Relaxed structures from a DFT study of a free-standing (-101) film of 10 cation layers cut from monoclinic (P21/c) ZrO2; bare

They can include metastable forms, forms that only their symmetry keeps from distorting, and reference structures, such as a clean host or a free molecule. Many lattices were held, and may come from another functional. Learned potentials proposed many of the starting structures, and made any amorphous part.

A film (40 O and 20 Zr atoms), relaxed in r2SCAN+rVV10:
60
Lattice="5.2336 0 0 0 6.7597 0 0 0 33.1" pbc="T T F"
O 2.678 4.594 6.981
O 1.327 0.929 7.631
O 3.812 1.24 7.907
Zr 2.429 2.829 7.929
Zr 2.631 6.253 8.08
O 0.53 3.1 8.657
Zr 0.092 1.054 9.383
O 1.18 5.844 9.513
O 3.098 3.645 9.555
O 3.93 6.172 9.739
Zr 5.017 4.296 10.103
O 1.951 1.267 10.483
O 4.686 2.237 10.922
Zr 2.386 6.097 11.415
O 1.319 4.15 11.552
Zr 2.823 2.603 11.796
O 3.855 4.606 11.886
O 3.322 0.63 12.632
O 0.725 6.354 12.573
O 1.276 2.388 13.447
Zr 0.188 4.347 13.401
O 3.966 2.832 13.736
Zr 5.012 0.899 13.839
O 1.841 4.611 14.592
O 4.462 5.685 14.604
Zr 2.409 2.621 15.295
O 1.347 0.652 15.413
O 3.871 1.118 15.707
Zr 2.823 5.904 15.843
O 3.402 3.923 16.548
O 0.784 2.862 16.554
Zr 0.206 0.88 17.26
O 1.255 5.669 17.397
O 3.964 6.134 17.689
Zr 5.026 4.165 17.809
O 1.846 1.103 18.499
O 4.461 2.175 18.513
Zr 2.397 5.89 19.264
O 1.351 3.957 19.367
Zr 2.805 2.441 19.702
O 3.893 4.4 19.656
O 3.344 0.435 20.53
O 0.706 6.16 20.47
O 1.24 2.185 21.217
Zr 0.207 4.187 21.307
O 3.936 2.641 21.55
Zr 5.005 0.696 21.687
O 2.071 4.556 22.183
O 4.57 5.526 22.622
Zr 2.402 2.501 23
O 1.316 0.623 23.364
O 0.479 3.149 23.543
O 3.799 0.951 23.589
Zr 2.711 5.742 23.72
O 3.149 3.695 24.447
Zr 0.017 0.543 25.022
Zr 5.049 3.966 25.171
O 1.197 5.556 25.195
O 3.946 5.867 25.472
O 0.068 2.203 26.119
